Relaxed surfaces of LuRu3B2 (P6/mmm)

Miller indices refer to the conventional cell with roughly a = 5.4 Å, c = 3.0 Å. A slab's termination, or an adsorbate's site, needn't be the most stable one. Unless it was free, the lattice is the bulk crystal's, which may come from another functional.

A (0001) slab (6 B, 3 Lu and 9 Ru atoms), relaxed in RPBE with the first 9 atoms held:
18
Lattice="5.5052 0 0 -2.7526 4.7677 0 0 0 22.8229" pbc="T T F"
Lu 0 0 6.395
B 2.753 1.589 6.562
B 0 3.178 6.562
Ru 2.753 0 7.845
Ru -1.376 2.384 7.845
Ru 1.376 2.384 7.845
Lu 0 0 9.403
B 2.753 1.589 9.403
B 0 3.178 9.403
Ru 2.753 0 10.881
Ru -1.376 2.384 10.881
Ru 1.376 2.384 10.881
B 2.753 1.589 12.393
B 0 3.178 12.393
Lu 0 0 12.637
Ru 2.753 0 13.748
Ru -1.376 2.384 13.748
Ru 1.376 2.384 13.748

A (0001) slab with CO added as an adsorbate (6 B, 1 C, 3 Lu, 1 O and 9 Ru atoms), relaxed in RPBE with the first 9 atoms held:
20
Lattice="5.5052 0 0 -2.7526 4.7677 0 0 0 22.8229" pbc="T T F"
Ru 2.753 0 6.543
Ru -1.376 2.384 6.543
Ru 1.376 2.384 6.543
Lu 0 0 7.662
B 2.753 1.589 7.898
B 0 3.178 7.898
Ru 2.753 0 9.403
Ru -1.376 2.384 9.403
Ru 1.376 2.384 9.403
Lu -0.088 0.153 10.898
B 2.7 1.525 10.914
B 0.082 3.192 10.914
Ru -1.527 2.646 12.232
Ru 2.775 0.064 12.478
Ru 1.31 2.397 12.478
B 3.076 1.554 13.86
B -0.131 2.881 13.86
Lu -0.084 0.145 14.162
C -1.48 2.564 14.627
O -2.01 3.482 15.486

A (0001) slab with CO added as an adsorbate (6 B, 1 C, 3 Lu, 1 O and 9 Ru atoms), relaxed in RPBE with the first 9 atoms held:
20
Lattice="5.5052 0 0 -2.7526 4.7677 0 0 0 22.8229" pbc="T T F"
Lu 0 0 6.395
B 2.753 1.589 6.562
B 0 3.178 6.562
Ru 2.753 0 7.845
Ru -1.376 2.384 7.845
Ru 1.376 2.384 7.845
Lu 0 0 9.403
B 2.753 1.589 9.403
B 0 3.178 9.403
Ru 2.8 0.007 10.872
Ru -1.365 2.387 10.891
Ru 1.408 2.425 10.872
B 2.716 1.569 12.399
B -0.037 3.16 12.428
Lu 0.188 0.107 12.617
Ru 4.109 2.371 13.727
Ru 2.9 0.008 13.835
Ru 1.456 2.513 13.832
C 1.663 0.964 15.192
O 1.342 0.783 16.322
